Relaxed crystal structures

Na3B5O9 (P1), relaxed in r2SCAN:
{"group": "P1", "cell": {"a": 6.354, "b": 5.748, "c": 6.287, "alpha": 66.61, "beta": 121.47, "gamma": 111.98}, "sites": [["Na", "1a", 0.074, 0.627, 0.528], ["Na", "1a", 0.8081, 0.1154, 0.3683], ["Na", "1a", 0.6267, 0.7096, -0.0741], ["B", "1a", 0.0994, 0.0647, 0.0123], ["B", "1a", 0.4504, 0.3978, 0.4164], ["B", "1a", 0.3349, 0.175, 0.7687], ["B", "1a", 0.7915, 0.3266, 0.8615], ["B", "1a", 0.216, 0.7139, 0.0102], ["O", "1a", -0.0889, 0.0965, 0.037], ["O", "1a", 0.1552, 0.2281, 0.8142], ["O", "1a", 0.6785, 0.3213, 0.5789], ["O", "1a", 0.2099, 0.8547, 0.1674], ["O", "1a", 0.9599, 0.5745, -0.1142], ["O", "1a", 0.2925, 0.8978, 0.8061], ["O", "1a", 0.4182, 0.5647, 0.1816], ["O", "1a", 0.5913, 0.2966, 0.9254], ["O", "1a", 0.2641, 0.3145, 0.4933]]}

Na3Al5O9 (P-3m1), relaxed in r2SCAN:
{"group": "P-3m1", "cell": {"a": 5.679, "c": 6.233}, "sites": [["Na", "3f", 0.5, 0, 0.5], ["Al", "3e", 0.5, 0, 0], ["Al", "2c", 0, 0, 0.2307], ["O", "6i", 0.1749, 0.8251, 0.1667], ["O", "2d", "1/3", "2/3", 0.8293], ["O", "1b", 0, 0, 0.5]]}

NaSbO3 (R-3), relaxed in PBEsol:
{"group": "R-3", "cell": {"a": 5.333, "c": 16.018}, "sites": [["Na", "6c", 0, 0, 0.3615], ["Sb", "6c", 0, 0, 0.1609], ["O", "18f", 0.323, 0.0452, 0.2374]]}

NaSbO3 (Fd-3m), relaxed in PBEsol:
{"group": "Fd-3m", "origin": 2, "cell": {"a": 10.289}, "sites": [["Na", "16d", 0.5, 0.5, 0.5], ["Sb", "16c", 0, 0, 0], ["O", "48f", 0.3279, 0.125, 0.125]]}

NaSbO3 (C2/m), relaxed in r2SCAN:
{"group": "C2/m", "cell": {"a": 5.44, "b": 9.269, "c": 6.125, "beta": 111.73}, "sites": [["Na", "2b", 0, 0.5, 0], ["Na", "2c", 0, 0, 0.5], ["Sb", "4g", 0, 0.1683, 0], ["O", "4i", 0.194, 0, 0.1969], ["O", "8j", 0.2676, 0.3159, 0.1876]]}
